Relaxed structures from a DFT study of the reaction SiMe2(NMe2)2 → SiMe2(NMe2)* + NMe2* (dissociative adsorption) on bare TiN(100)

They can include metastable forms and reference structures, such as a clean host or a free molecule. Learned potentials proposed many of the starting structures, and made any amorphous part.

A slab (C6H18N54SiTi52), relaxed in r2SCAN+rVV10 with the first 52 atoms held:
131
Lattice="10.77 0 0 0 10.77 0 0 0 25" pbc="T T F"
N 0 0 6
Ti 2.071 0.414 6
N 4.142 0.828 6
Ti 6.213 1.243 6
N 8.285 1.657 6
Ti 10.356 2.071 6
N 1.657 2.485 6
Ti 3.728 2.9 6
N 5.799 3.314 6
Ti 7.87 3.728 6
N 9.941 4.142 6
Ti 1.243 4.557 6
N 3.314 4.971 6
Ti 5.385 5.385 6
N 7.456 5.799 6
Ti 9.527 6.213 6
N 0.828 6.628 6
Ti 2.9 7.042 6
N 4.971 7.456 6
Ti 7.042 7.87 6
N 9.113 8.285 6
Ti 0.414 8.699 6
N 2.485 9.113 6
Ti 4.557 9.527 6
N 6.628 9.941 6
Ti 8.699 10.356 6
Ti 0 0 8.112
N 2.071 0.414 8.112
Ti 4.142 0.828 8.112
N 6.213 1.243 8.112
Ti 8.285 1.657 8.112
N 10.356 2.071 8.112
Ti 1.657 2.485 8.112
N 3.728 2.9 8.112
Ti 5.799 3.314 8.112
N 7.87 3.728 8.112
Ti 9.941 4.142 8.112
N 1.243 4.557 8.112
Ti 3.314 4.971 8.112
N 5.385 5.385 8.112
Ti 7.456 5.799 8.112
N 9.527 6.213 8.112
Ti 0.828 6.628 8.112
N 2.9 7.042 8.112
Ti 4.971 7.456 8.112
N 7.042 7.87 8.112
Ti 9.113 8.285 8.112
N 0.414 8.699 8.112
Ti 2.485 9.113 8.112
N 4.557 9.527 8.112
Ti 6.628 9.941 8.112
N 8.699 10.356 8.112
N -0.001 0.003 10.236
Ti 2.065 0.432 10.235
N 4.14 0.829 10.238
Ti 6.212 1.244 10.224
N 8.288 1.661 10.235
Ti 3.706 2.897 10.233
N 5.798 3.314 10.239
Ti 7.891 3.731 10.232
N 3.312 4.968 10.236
Ti 5.389 5.385 10.223
N 7.46 5.8 10.237
Ti 9.534 6.197 10.235
N 0.829 6.623 10.238
Ti 2.899 7.037 10.223
N 4.971 7.456 10.238
Ti 7.044 7.874 10.224
N 9.116 8.284 10.24
Ti 0.416 8.699 10.223
N 2.485 9.116 10.239
Ti 4.558 9.527 10.225
N 6.63 9.943 10.239
Ti 8.7 10.363 10.227
Ti 10.369 2.088 10.252
N 1.654 2.485 10.256
N 9.943 4.141 10.256
Ti 1.229 4.536 10.255
Ti 4.151 0.827 12.227
Ti 8.277 1.653 12.227
Ti 5.796 3.316 12.223
Ti 3.321 4.976 12.224
Ti 7.453 5.806 12.227
Ti 0.829 6.638 12.226
Ti 4.972 7.458 12.234
Ti 9.112 8.288 12.231
Ti 2.489 9.109 12.228
Ti 6.63 9.941 12.234
Ti 10.769 10.758 12.227
Ti 1.653 2.485 12.338
Ti 9.942 4.14 12.337
N 2.08 0.404 12.374
N 6.212 1.245 12.4
N 10.347 2.057 12.386
N 3.737 2.903 12.376
N 7.858 3.732 12.372
N 1.249 4.566 12.399
N 5.385 5.387 12.397
N 9.525 6.224 12.379
N 2.903 7.044 12.393
N 7.043 7.872 12.396
N 0.417 8.699 12.401
N 4.559 9.527 12.394
N 8.698 10.354 12.399
H 1.965 5.677 14.619
H 7.909 3.212 14.736
H 1.645 0.281 14.759
H 9.183 1.993 14.831
N 1.582 2.378 14.839
N 9.848 4.012 14.833
H 0.012 0.944 14.859
H 3.51 1.538 14.913
H 8.287 5.421 14.904
H 3.497 3.295 14.968
H 9.893 6.135 14.969
C 1.034 1.057 15.222
C 8.865 2.968 15.201
C 2.982 2.405 15.321
C 9.294 5.297 15.317
Si 0.68 3.735 15.58
C 1.694 5.293 15.604
H 1.149 6.077 16.135
H 2.616 5.12 16.164
H 1.042 0.909 16.309
H 8.721 2.905 16.287
H 3.042 2.344 16.418
H 9.207 5.323 16.412
C 0.393 3.302 17.387
H 10.574 2.4 17.549
H 1.35 3.166 17.897
H 10.651 4.125 17.893

A slab (C6H18N54SiTi52), relaxed in r2SCAN+rVV10 with the first 52 atoms held:
131
Lattice="10.77 0 0 0 10.77 0 0 0 25" pbc="T T F"
N 0 0 6
Ti 2.071 0.414 6
N 4.142 0.828 6
Ti 6.213 1.243 6
N 8.285 1.657 6
Ti 10.356 2.071 6
N 1.657 2.485 6
Ti 3.728 2.9 6
N 5.799 3.314 6
Ti 7.87 3.728 6
N 9.941 4.142 6
Ti 1.243 4.557 6
N 3.314 4.971 6
Ti 5.385 5.385 6
N 7.456 5.799 6
Ti 9.527 6.213 6
N 0.828 6.628 6
Ti 2.9 7.042 6
N 4.971 7.456 6
Ti 7.042 7.87 6
N 9.113 8.285 6
Ti 0.414 8.699 6
N 2.485 9.113 6
Ti 4.557 9.527 6
N 6.628 9.941 6
Ti 8.699 10.356 6
Ti 0 0 8.112
N 2.071 0.414 8.112
Ti 4.142 0.828 8.112
N 6.213 1.243 8.112
Ti 8.285 1.657 8.112
N 10.356 2.071 8.112
Ti 1.657 2.485 8.112
N 3.728 2.9 8.112
Ti 5.799 3.314 8.112
N 7.87 3.728 8.112
Ti 9.941 4.142 8.112
N 1.243 4.557 8.112
Ti 3.314 4.971 8.112
N 5.385 5.385 8.112
Ti 7.456 5.799 8.112
N 9.527 6.213 8.112
Ti 0.828 6.628 8.112
N 2.9 7.042 8.112
Ti 4.971 7.456 8.112
N 7.042 7.87 8.112
Ti 9.113 8.285 8.112
N 0.414 8.699 8.112
Ti 2.485 9.113 8.112
N 4.557 9.527 8.112
Ti 6.628 9.941 8.112
N 8.699 10.356 8.112
N 0.002 0.002 10.241
Ti 2.088 0.421 10.237
N 8.28 1.657 10.236
Ti 10.356 2.071 10.225
N 1.662 2.486 10.238
Ti 7.853 3.723 10.236
N 9.939 4.141 10.239
Ti 1.249 4.556 10.22
N 3.318 4.967 10.236
Ti 5.389 5.363 10.233
N 7.456 5.798 10.238
Ti 9.528 6.214 10.224
N 0.828 6.628 10.239
Ti 2.899 7.045 10.224
N 4.97 7.456 10.239
Ti 7.04 7.87 10.224
N 9.111 8.286 10.239
Ti 0.412 8.701 10.223
N 2.486 9.116 10.237
Ti 4.555 9.548 10.232
N 6.626 9.945 10.234
Ti 8.693 10.358 10.228
N 4.143 0.829 10.254
Ti 6.195 1.255 10.251
Ti 3.749 2.884 10.254
N 5.8 3.311 10.255
Ti 8.295 1.658 12.227
Ti 1.651 2.489 12.228
Ti 9.947 4.147 12.229
Ti 3.307 4.976 12.223
Ti 7.458 5.807 12.228
Ti 0.828 6.63 12.233
Ti 4.969 7.453 12.224
Ti 9.114 8.285 12.235
Ti 2.479 9.108 12.228
Ti 6.634 9.933 12.225
Ti 10.766 10.769 12.232
Ti 4.145 0.824 12.336
Ti 5.797 3.314 12.337
N 2.061 0.413 12.383
N 6.228 1.235 12.382
N 10.356 2.075 12.403
N 3.719 2.904 12.399
N 7.881 3.737 12.377
N 1.241 4.56 12.387
N 5.381 5.394 12.379
N 9.528 6.216 12.395
N 2.898 7.042 12.399
N 7.04 7.869 12.4
N 0.413 8.699 12.396
N 4.553 9.514 12.371
N 8.701 10.355 12.4
H 6.324 0.11 14.756
N 4.287 0.712 14.811
H 7.33 1.683 14.804
N 5.884 3.241 14.829
H 7.982 3.322 14.817
H 3.02 4.25 14.838
H 5.143 9.567 14.757
H 6.721 5.169 14.918
H 2.95 9.863 14.894
H 2.164 0.662 15.004
H 2.098 2.775 14.968
H 4.968 5.157 15.026
C 7.197 2.681 15.221
C 5.375 10.548 15.176
C 3.038 0.098 15.319
C 5.867 4.631 15.34
C 2.921 3.334 15.42
Si 4.499 2.341 15.522
H 7.313 2.628 16.311
H 5.484 10.445 16.263
H 2.601 3.619 16.426
H 5.959 4.667 16.434
H 3.047 10.764 16.413
C 4.846 2.107 17.355
H 5.737 1.522 17.582
H 3.997 1.614 17.835
H 4.958 3.079 17.842

A slab (C6H18N54SiTi52), relaxed in r2SCAN+rVV10 with the first 52 atoms held:
131
Lattice="10.77 0 0 0 10.77 0 0 0 25" pbc="T T F"
N 0 0 6
Ti 2.071 0.414 6
N 4.142 0.828 6
Ti 6.213 1.243 6
N 8.285 1.657 6
Ti 10.356 2.071 6
N 1.657 2.485 6
Ti 3.728 2.9 6
N 5.799 3.314 6
Ti 7.87 3.728 6
N 9.941 4.142 6
Ti 1.243 4.557 6
N 3.314 4.971 6
Ti 5.385 5.385 6
N 7.456 5.799 6
Ti 9.527 6.213 6
N 0.828 6.628 6
Ti 2.9 7.042 6
N 4.971 7.456 6
Ti 7.042 7.87 6
N 9.113 8.285 6
Ti 0.414 8.699 6
N 2.485 9.113 6
Ti 4.557 9.527 6
N 6.628 9.941 6
Ti 8.699 10.356 6
Ti 0 0 8.112
N 2.071 0.414 8.112
Ti 4.142 0.828 8.112
N 6.213 1.243 8.112
Ti 8.285 1.657 8.112
N 10.356 2.071 8.112
Ti 1.657 2.485 8.112
N 3.728 2.9 8.112
Ti 5.799 3.314 8.112
N 7.87 3.728 8.112
Ti 9.941 4.142 8.112
N 1.243 4.557 8.112
Ti 3.314 4.971 8.112
N 5.385 5.385 8.112
Ti 7.456 5.799 8.112
N 9.527 6.213 8.112
Ti 0.828 6.628 8.112
N 2.9 7.042 8.112
Ti 4.971 7.456 8.112
N 7.042 7.87 8.112
Ti 9.113 8.285 8.112
N 0.414 8.699 8.112
Ti 2.485 9.113 8.112
N 4.557 9.527 8.112
Ti 6.628 9.941 8.112
N 8.699 10.356 8.112
N 10.767 0.004 10.236
Ti 2.067 0.415 10.22
N 4.145 0.83 10.24
Ti 6.23 1.249 10.236
N 1.652 2.485 10.238
Ti 3.728 2.899 10.224
N 5.803 3.314 10.236
Ti 1.227 4.551 10.238
N 3.312 4.968 10.241
Ti 5.391 5.383 10.228
N 7.458 5.795 10.234
Ti 9.529 6.193 10.232
N 0.828 6.625 10.237
Ti 2.902 7.039 10.224
N 4.973 7.455 10.239
Ti 7.045 7.871 10.224
N 9.114 8.285 10.239
Ti 0.415 8.696 10.224
N 2.485 9.112 10.239
Ti 4.556 9.528 10.225
N 6.628 9.943 10.238
Ti 8.696 10.377 10.232
N 8.284 1.659 10.255
Ti 10.334 2.087 10.254
Ti 7.888 3.715 10.25
N 9.94 4.142 10.254
Ti 4.137 0.825 12.229
Ti 1.662 2.481 12.227
Ti 5.789 3.312 12.227
Ti 3.318 4.97 12.233
Ti 7.45 5.808 12.226
Ti 0.835 6.633 12.228
Ti 4.969 7.456 12.235
Ti 9.116 8.288 12.223
Ti 2.486 9.112 12.233
Ti 6.626 9.934 12.228
Ti 0.007 10.765 12.223
Ti 8.287 1.657 12.337
Ti 9.938 4.148 12.334
N 2.073 0.411 12.388
N 6.203 1.234 12.378
N 10.365 2.066 12.399
N 3.728 2.896 12.403
N 7.856 3.736 12.382
N 1.252 4.558 12.384
N 5.383 5.386 12.401
N 9.531 6.228 12.371
N 2.901 7.042 12.395
N 7.044 7.872 12.4
N 0.417 8.699 12.399
N 4.556 9.525 12.394
N 8.703 10.348 12.377
H 7.744 4.852 14.736
H 6.118 1.627 14.82
N 8.215 1.726 14.831
H 6.754 3.271 14.821
N 9.785 4.27 14.811
H 8.912 6.177 14.758
H 0.319 0.716 14.912
H 1.202 2.222 14.881
H 0.339 5.9 14.884
H 7.392 10.561 14.923
H 1.136 4.337 15.025
H 9.145 10.585 15.011
C 6.898 2.271 15.229
C 8.685 5.192 15.168
C 8.247 0.334 15.337
C 0.255 4.899 15.322
C 0.42 1.678 15.416
Si 9.592 2.639 15.522
H 6.783 2.313 16.319
H 8.563 5.288 16.255
H 8.168 0.294 16.433
H 0.798 1.481 16.423
H 0.235 5.019 16.414
C 9.245 2.867 17.356
H 8.339 3.427 17.585
H 9.164 1.894 17.846
H 10.082 3.386 17.83

A slab (C6H18N54SiTi52), relaxed in r2SCAN+rVV10 with the first 52 atoms held:
131
Lattice="10.77 0 0 0 10.77 0 0 0 25" pbc="T T F"
N 0 0 6
Ti 2.071 0.414 6
N 4.142 0.828 6
Ti 6.214 1.243 6
N 8.285 1.657 6
Ti 10.356 2.071 6
N 1.657 2.485 6
Ti 3.728 2.9 6
N 5.799 3.314 6
Ti 7.87 3.728 6
N 9.942 4.142 6
Ti 1.243 4.557 6
N 3.314 4.971 6
Ti 5.385 5.385 6
N 7.456 5.799 6
Ti 9.527 6.214 6
N 0.828 6.628 6
Ti 2.9 7.042 6
N 4.971 7.456 6
Ti 7.042 7.87 6
N 9.113 8.285 6
Ti 0.414 8.699 6
N 2.485 9.113 6
Ti 4.557 9.527 6
N 6.628 9.942 6
Ti 8.699 10.356 6
Ti 0 0 8.112
N 2.071 0.414 8.112
Ti 4.142 0.828 8.112
N 6.214 1.243 8.112
Ti 8.285 1.657 8.112
N 10.356 2.071 8.112
Ti 1.657 2.485 8.112
N 3.728 2.9 8.112
Ti 5.799 3.314 8.112
N 7.87 3.728 8.112
Ti 9.942 4.142 8.112
N 1.243 4.557 8.112
Ti 3.314 4.971 8.112
N 5.385 5.385 8.112
Ti 7.456 5.799 8.112
N 9.527 6.214 8.112
Ti 0.828 6.628 8.112
N 2.9 7.042 8.112
Ti 4.971 7.456 8.112
N 7.042 7.87 8.112
Ti 9.113 8.285 8.112
N 0.414 8.699 8.112
Ti 2.485 9.113 8.112
N 4.557 9.527 8.112
Ti 6.628 9.942 8.112
N 8.699 10.356 8.112
N -0.001 0.002 10.239
Ti 2.071 0.415 10.224
N 4.143 0.83 10.239
Ti 6.215 1.249 10.228
N 8.284 1.662 10.236
Ti 10.35 2.087 10.236
N 1.655 2.487 10.237
Ti 3.727 2.902 10.223
N 5.803 3.316 10.235
Ti 7.882 3.747 10.25
Ti 1.223 4.554 10.232
N 3.314 4.971 10.239
Ti 5.407 5.387 10.233
N 0.824 6.624 10.237
Ti 2.902 7.042 10.223
N 4.973 7.456 10.237
Ti 7.047 7.854 10.235
N 9.114 8.28 10.238
Ti 0.414 8.693 10.222
N 2.486 9.113 10.238
Ti 4.559 9.53 10.223
N 6.63 9.94 10.24
Ti 8.699 10.357 10.223
N 9.939 4.141 10.255
N 7.458 5.798 10.256
Ti 9.513 6.192 10.254
Ti 4.143 0.827 12.235
Ti 8.284 1.648 12.227
Ti 1.665 2.484 12.227
Ti 5.791 3.308 12.227
Ti 3.311 4.973 12.224
Ti 0.836 6.633 12.225
Ti 4.967 7.463 12.227
Ti 9.113 8.292 12.226
Ti 2.487 9.114 12.233
Ti 6.627 9.947 12.231
Ti 0.004 10.763 12.228
Ti 9.938 4.144 12.337
Ti 7.457 5.795 12.337
N 2.073 0.414 12.394
N 6.212 1.24 12.4
N 10.365 2.061 12.374
N 3.727 2.902 12.4
N 7.862 3.713 12.385
N 1.252 4.559 12.376
N 5.373 5.389 12.372
N 9.533 6.223 12.4
N 2.9 7.043 12.398
N 7.04 7.881 12.378
N 0.417 8.7 12.393
N 4.557 9.529 12.395
N 8.701 10.356 12.401
H 10.254 7.328 14.617
H 5.422 4.889 14.748
H 9.91 1.927 14.754
H 8.281 2.604 14.843
H 6.687 3.659 14.829
N 9.862 4.024 14.838
N 7.369 5.671 14.835
H 1.012 3.165 14.908
H 5.822 7.095 14.904
H 1.017 4.922 14.972
H 7.435 7.793 14.976
C 9.301 2.707 15.214
C 6.379 4.635 15.206
C 0.492 4.036 15.321
C 6.825 6.96 15.32
Si 8.97 5.386 15.581
C 9.995 6.938 15.602
H 0.153 6.756 16.149
H 9.461 7.721 16.147
H 9.299 2.556 16.3
H 6.241 4.567 16.292
H 0.551 3.968 16.417
H 6.735 6.985 16.416
C 8.684 4.956 17.388
H 8.093 4.056 17.553
H 9.641 4.819 17.897
H 8.175 5.781 17.893

A slab (C6H18N54SiTi52), relaxed in r2SCAN+rVV10 with the first 52 atoms held:
131
Lattice="10.77 0 0 0 10.77 0 0 0 25" pbc="T T F"
N 0 0 6
Ti 2.071 0.414 6
N 4.142 0.828 6
Ti 6.213 1.243 6
N 8.285 1.657 6
Ti 10.356 2.071 6
N 1.657 2.485 6
Ti 3.728 2.9 6
N 5.799 3.314 6
Ti 7.87 3.728 6
N 9.941 4.142 6
Ti 1.243 4.557 6
N 3.314 4.971 6
Ti 5.385 5.385 6
N 7.456 5.799 6
Ti 9.527 6.213 6
N 0.828 6.628 6
Ti 2.9 7.042 6
N 4.971 7.456 6
Ti 7.042 7.87 6
N 9.113 8.285 6
Ti 0.414 8.699 6
N 2.485 9.113 6
Ti 4.557 9.527 6
N 6.628 9.941 6
Ti 8.699 10.356 6
Ti 0 0 8.112
N 2.071 0.414 8.112
Ti 4.142 0.828 8.112
N 6.213 1.243 8.112
Ti 8.285 1.657 8.112
N 10.356 2.071 8.112
Ti 1.657 2.485 8.112
N 3.728 2.9 8.112
Ti 5.799 3.314 8.112
N 7.87 3.728 8.112
Ti 9.941 4.142 8.112
N 1.243 4.557 8.112
Ti 3.314 4.971 8.112
N 5.385 5.385 8.112
Ti 7.456 5.799 8.112
N 9.527 6.213 8.112
Ti 0.828 6.628 8.112
N 2.9 7.042 8.112
Ti 4.971 7.456 8.112
N 7.042 7.87 8.112
Ti 9.113 8.285 8.112
N 0.414 8.699 8.112
Ti 2.485 9.113 8.112
N 4.557 9.527 8.112
Ti 6.628 9.941 8.112
N 8.699 10.356 8.112
N 0 0.001 10.232
Ti 2.071 0.418 10.217
N 4.142 0.83 10.232
Ti 6.208 1.276 10.203
N 8.283 1.66 10.233
Ti 10.351 2.072 10.218
N 1.665 2.488 10.238
Ti 3.763 2.921 10.243
Ti 7.828 3.728 10.249
N 9.938 4.14 10.241
Ti 1.259 4.557 10.235
Ti 5.385 5.381 10.186
Ti 9.509 6.205 10.234
N 0.829 6.626 10.238
Ti 2.931 7.038 10.24
N 4.973 7.448 10.236
Ti 7.019 7.844 10.236
N 9.108 8.28 10.234
Ti 0.418 8.7 10.212
N 2.486 9.113 10.23
Ti 4.558 9.512 10.227
N 6.627 9.946 10.228
Ti 8.701 10.356 10.214
N 5.796 3.326 10.287
N 3.323 4.975 10.256
N 7.446 5.792 10.254
Ti 0 0.001 12.227
Ti 4.127 0.799 12.228
Ti 8.311 1.645 12.229
Ti 1.649 2.466 12.227
Ti 9.968 4.131 12.231
Ti 0.805 6.637 12.227
Ti 9.118 8.301 12.221
Ti 2.457 9.12 12.221
Ti 6.649 9.958 12.207
N 6.226 1.202 12.296
Ti 3.229 4.953 12.266
Ti 7.543 5.803 12.269
Ti 4.954 7.587 12.313
N 2.063 0.414 12.389
N 10.36 2.066 12.39
N 3.724 2.898 12.373
N 7.875 3.724 12.383
N 1.246 4.554 12.41
N 9.525 6.213 12.407
N 2.884 7.045 12.364
N 7.053 7.876 12.362
N 0.41 8.701 12.388
N 4.549 9.549 12.37
N 8.707 10.352 12.383
Ti 5.816 3.18 12.514
N 5.371 5.413 12.811
N 5.882 2.717 14.52
Si 5.333 5.798 14.51
H 4.908 0.826 14.598
N 4.97 7.583 14.608
H 7.341 1.179 14.697
H 7.972 2.85 14.728
H 3.845 2.252 14.772
H 7.842 6.062 14.818
H 2.87 7.38 14.803
H 6.982 8.221 14.796
H 3.01 4.879 14.949
H 3.483 9.046 14.864
H 5.766 9.506 14.906
C 4.834 1.865 15.017
C 7.133 2.222 15.039
C 3.68 8.007 15.165
C 5.995 8.467 15.177
C 6.992 5.636 15.369
C 3.946 5.023 15.504
H 7.212 4.592 15.567
H 4.257 4.05 15.872
H 4.889 1.724 16.109
H 7.141 2.174 16.14
H 6.964 6.169 16.324
H 3.692 7.982 16.263
H 6.006 8.411 16.274
H 3.701 5.656 16.36

A slab (C6H18N54SiTi52), relaxed in r2SCAN+rVV10 with the first 52 atoms held:
131
Lattice="10.77 0 0 0 10.77 0 0 0 25" pbc="T T F"
N 0 0 6
Ti 2.071 0.414 6
N 4.142 0.828 6
Ti 6.213 1.243 6
N 8.285 1.657 6
Ti 10.356 2.071 6
N 1.657 2.485 6
Ti 3.728 2.9 6
N 5.799 3.314 6
Ti 7.87 3.728 6
N 9.941 4.142 6
Ti 1.243 4.557 6
N 3.314 4.971 6
Ti 5.385 5.385 6
N 7.456 5.799 6
Ti 9.527 6.213 6
N 0.828 6.628 6
Ti 2.9 7.042 6
N 4.971 7.456 6
Ti 7.042 7.87 6
N 9.113 8.285 6
Ti 0.414 8.699 6
N 2.485 9.113 6
Ti 4.557 9.527 6
N 6.628 9.941 6
Ti 8.699 10.356 6
Ti 0 0 8.112
N 2.071 0.414 8.112
Ti 4.142 0.828 8.112
N 6.213 1.243 8.112
Ti 8.285 1.657 8.112
N 10.356 2.071 8.112
Ti 1.657 2.485 8.112
N 3.728 2.9 8.112
Ti 5.799 3.314 8.112
N 7.87 3.728 8.112
Ti 9.941 4.142 8.112
N 1.243 4.557 8.112
Ti 3.314 4.971 8.112
N 5.385 5.385 8.112
Ti 7.456 5.799 8.112
N 9.527 6.213 8.112
Ti 0.828 6.628 8.112
N 2.9 7.042 8.112
Ti 4.971 7.456 8.112
N 7.042 7.87 8.112
Ti 9.113 8.285 8.112
N 0.414 8.699 8.112
Ti 2.485 9.113 8.112
N 4.557 9.527 8.112
Ti 6.628 9.941 8.112
N 8.699 10.356 8.112
N 10.768 0.003 10.239
Ti 2.064 0.433 10.236
N 4.139 0.831 10.241
Ti 6.211 1.25 10.223
N 8.285 1.666 10.248
Ti 10.366 2.096 10.239
Ti 3.703 2.897 10.235
N 5.798 3.315 10.24
Ti 7.884 3.761 10.224
N 9.942 4.142 10.243
Ti 1.215 4.537 10.235
N 3.316 4.969 10.241
Ti 5.425 5.388 10.218
Ti 9.504 6.189 10.235
N 0.821 6.621 10.248
Ti 2.9 7.036 10.228
N 4.973 7.455 10.239
Ti 7.053 7.842 10.225
N 9.117 8.281 10.242
Ti 0.417 8.692 10.229
N 2.486 9.116 10.24
Ti 4.557 9.53 10.227
N 6.63 9.937 10.242
Ti 8.699 10.356 10.227
N 1.652 2.487 10.255
N 7.46 5.799 10.265
Ti 4.143 0.832 12.236
Ti 8.277 1.645 12.235
Ti 5.8 3.315 12.23
Ti 3.315 4.97 12.222
Ti 0.841 6.637 12.242
Ti 4.97 7.457 12.229
Ti 9.113 8.287 12.234
Ti 2.486 9.109 12.233
Ti 6.625 9.952 12.232
Ti 0 10.764 12.233
N 10.344 2.049 12.338
N 1.266 4.571 12.323
N 5.372 5.382 12.345
N 2.075 0.409 12.38
N 6.21 1.243 12.393
Ti 1.654 2.49 12.371
N 3.734 2.905 12.382
N 7.861 3.715 12.366
Ti 9.922 4.138 12.379
N 9.53 6.227 12.365
N 2.905 7.042 12.391
N 7.038 7.886 12.352
N 0.416 8.699 12.395
N 4.558 9.527 12.39
N 8.695 10.356 12.395
Ti 7.455 5.799 12.571
N 7.362 5.831 14.522
N 1.373 2.645 14.671
H 1.694 5.921 14.73
H 10.676 1.127 14.755
Si 0.038 3.967 14.831
H 6.391 3.99 14.778
H 8.669 7.442 14.803
H 1.585 0.556 14.943
H 3.05 3.891 15.022
C 0.882 1.357 15.193
H 3.364 2.165 15.206
C 6.488 4.967 15.271
C 7.833 6.942 15.306
C 2.623 2.954 15.381
H 5.469 5.38 15.385
C 0.927 5.547 15.419
H 0.161 6.325 15.514
H 7.054 7.705 15.484
H 0.757 1.384 16.282
H 9.2 2.616 16.268
H 6.877 4.772 16.28
H 8.2 6.615 16.291
C 9.831 3.499 16.392
H 1.403 5.447 16.4
H 2.463 3.04 16.464
H 9.166 4.34 16.608
H 10.464 3.349 17.273

A slab (C6H18N54SiTi52), relaxed in r2SCAN+rVV10 with the first 52 atoms held:
131
Lattice="10.77 0 0 0 10.77 0 0 0 25" pbc="T T F"
N 0 0 6
Ti 2.071 0.414 6
N 4.142 0.828 6
Ti 6.213 1.243 6
N 8.285 1.657 6
Ti 10.356 2.071 6
N 1.657 2.485 6
Ti 3.728 2.9 6
N 5.799 3.314 6
Ti 7.87 3.728 6
N 9.941 4.142 6
Ti 1.243 4.557 6
N 3.314 4.971 6
Ti 5.385 5.385 6
N 7.456 5.799 6
Ti 9.527 6.213 6
N 0.828 6.628 6
Ti 2.9 7.042 6
N 4.971 7.456 6
Ti 7.042 7.87 6
N 9.113 8.285 6
Ti 0.414 8.699 6
N 2.485 9.113 6
Ti 4.557 9.527 6
N 6.628 9.941 6
Ti 8.699 10.356 6
Ti 0 0 8.112
N 2.071 0.414 8.112
Ti 4.142 0.828 8.112
N 6.213 1.243 8.112
Ti 8.285 1.657 8.112
N 10.356 2.071 8.112
Ti 1.657 2.485 8.112
N 3.728 2.9 8.112
Ti 5.799 3.314 8.112
N 7.87 3.728 8.112
Ti 9.941 4.142 8.112
N 1.243 4.557 8.112
Ti 3.314 4.971 8.112
N 5.385 5.385 8.112
Ti 7.456 5.799 8.112
N 9.527 6.213 8.112
Ti 0.828 6.628 8.112
N 2.9 7.042 8.112
Ti 4.971 7.456 8.112
N 7.042 7.87 8.112
Ti 9.113 8.285 8.112
N 0.414 8.699 8.112
Ti 2.485 9.113 8.112
N 4.557 9.527 8.112
Ti 6.628 9.941 8.112
N 8.699 10.356 8.112
N 10.768 0.003 10.24
Ti 2.063 0.445 10.226
N 4.14 0.831 10.239
Ti 6.209 1.249 10.228
N 8.29 1.663 10.247
Ti 10.381 2.093 10.226
Ti 3.692 2.897 10.222
N 5.798 3.315 10.241
Ti 7.896 3.749 10.234
N 9.941 4.143 10.243
Ti 1.225 4.526 10.231
N 3.314 4.969 10.242
Ti 5.411 5.385 10.234
Ti 9.518 6.187 10.239
N 0.827 6.617 10.248
Ti 2.897 7.033 10.229
N 4.972 7.453 10.242
Ti 7.048 7.851 10.236
N 9.116 8.281 10.239
Ti 0.418 8.696 10.229
N 2.484 9.118 10.242
Ti 4.555 9.527 10.227
N 6.628 9.939 10.239
Ti 8.698 10.361 10.22
N 1.654 2.487 10.265
N 7.461 5.798 10.255
Ti 0.002 -0.001 12.232
Ti 4.145 0.829 12.23
Ti 8.275 1.645 12.234
Ti 5.806 3.316 12.228
Ti 3.312 4.969 12.23
Ti 0.832 6.641 12.243
Ti 4.97 7.456 12.236
Ti 9.113 8.296 12.227
Ti 2.488 9.103 12.233
Ti 6.627 9.945 12.233
N 2.076 0.4 12.35
N 3.742 2.904 12.349
N 7.857 3.708 12.336
N 9.531 6.242 12.327
N 6.211 1.242 12.396
N 10.35 2.056 12.367
Ti 9.944 4.122 12.378
N 1.253 4.565 12.363
N 5.38 5.384 12.378
Ti 7.462 5.8 12.372
N 2.902 7.042 12.395
N 7.041 7.879 12.383
N 0.416 8.701 12.391
N 4.556 9.528 12.391
N 8.697 10.356 12.39
Ti 1.658 2.486 12.57
N 1.735 2.434 14.522
H 6.862 3.644 14.744
N 7.702 5.583 14.671
H 10.603 7.135 14.745
H 0.38 0.861 14.804
H 2.719 4.263 14.792
Si 9.435 4.857 14.833
H 5.691 4.976 14.931
H 8.208 7.607 15.036
C 6.699 4.633 15.184
H 6.492 7.232 15.213
C 1.267 1.302 15.278
C 2.595 3.292 15.291
H 2.025 0.503 15.369
H 3.607 2.871 15.44
C 10.55 6.28 15.431
C 7.505 6.852 15.388
H 0.792 5.87 15.524
H 0.969 1.59 16.296
H 8.8 2.847 16.262
H 2.176 3.497 16.288
H 6.766 4.522 16.272
C 9.373 3.768 16.389
H 10.275 6.676 16.414
H 7.642 6.73 16.471
H 10.404 3.476 16.606
H 8.99 4.293 17.271
